Relaxed crystal structures

LaSbOSe2 (P4/nmm), relaxed in r2SCAN+rVV10:
{"group": "P4/nmm", "origin": 2, "cell": {"a": 4.079, "c": 14.411}, "sites": [["La", "2c", 0.25, 0.25, 0.0855], ["Sb", "2c", 0.25, 0.25, 0.632], ["O", "2a", 0.75, 0.25, 0], ["Se", "2c", 0.25, 0.25, 0.3901], ["Se", "2c", 0.25, 0.25, 0.8077]]}

LaBiOSe2 (P4/nmm), relaxed in r2SCAN+rVV10:
{"group": "P4/nmm", "origin": 2, "cell": {"a": 4.127, "c": 14.62}, "sites": [["La", "2c", 0.25, 0.25, 0.0829], ["Bi", "2c", 0.25, 0.25, 0.6324], ["O", "2a", 0.75, 0.25, 0], ["Se", "2c", 0.25, 0.25, 0.3964], ["Se", "2c", 0.25, 0.25, 0.812]]}

Bi2OS2 (P4/nmm), relaxed in r2SCAN+rVV10:
{"group": "P4/nmm", "origin": 2, "cell": {"a": 3.952, "c": 13.913}, "sites": [["Bi", "2c", 0.25, 0.25, 0.0899], ["Bi", "2c", 0.25, 0.25, 0.6331], ["O", "2a", 0.75, 0.25, 0], ["S", "2c", 0.25, 0.25, 0.3926], ["S", "2c", 0.25, 0.25, 0.813]]}

PbThOS2 (P4/nmm), relaxed in r2SCAN+rVV10:
{"group": "P4/nmm", "origin": 2, "cell": {"a": 4.028, "c": 12.945}, "sites": [["Th", "2c", 0.25, 0.25, 0.103], ["Pb", "2c", 0.25, 0.25, 0.6142], ["O", "2a", 0.75, 0.25, 0], ["S", "2c", 0.25, 0.25, 0.3356], ["S", "2c", 0.25, 0.25, 0.8202]]}

SrThOS2 (P4/nmm), relaxed in r2SCAN+rVV10:
{"group": "P4/nmm", "origin": 2, "cell": {"a": 4.06, "c": 13.003}, "sites": [["Th", "2c", 0.25, 0.25, 0.1006], ["Sr", "2c", 0.25, 0.25, 0.6084], ["O", "2a", 0.75, 0.25, 0], ["S", "2c", 0.25, 0.25, 0.3706], ["S", "2c", 0.25, 0.25, 0.8256]]}

PbLaOSe2 (P4/nmm), relaxed in r2SCAN+rVV10:
{"group": "P4/nmm", "origin": 2, "cell": {"a": 4.068, "c": 15.044}, "sites": [["La", "2c", 0.25, 0.25, 0.0823], ["Pb", "2c", 0.25, 0.25, 0.6374], ["O", "2a", 0.75, 0.25, 0], ["Se", "2c", 0.25, 0.25, 0.4052], ["Se", "2c", 0.25, 0.25, 0.8144]]}

LaBiOSeS (P4/nmm), relaxed in r2SCAN+rVV10:
{"group": "P4/nmm", "origin": 2, "cell": {"a": 4.052, "c": 14.493}, "sites": [["La", "2c", 0.25, 0.25, 0.0856], ["Bi", "2c", 0.25, 0.25, 0.6249], ["O", "2a", 0.75, 0.25, 0], ["S", "2c", 0.25, 0.25, 0.3973], ["Se", "2c", 0.25, 0.25, 0.806]]}
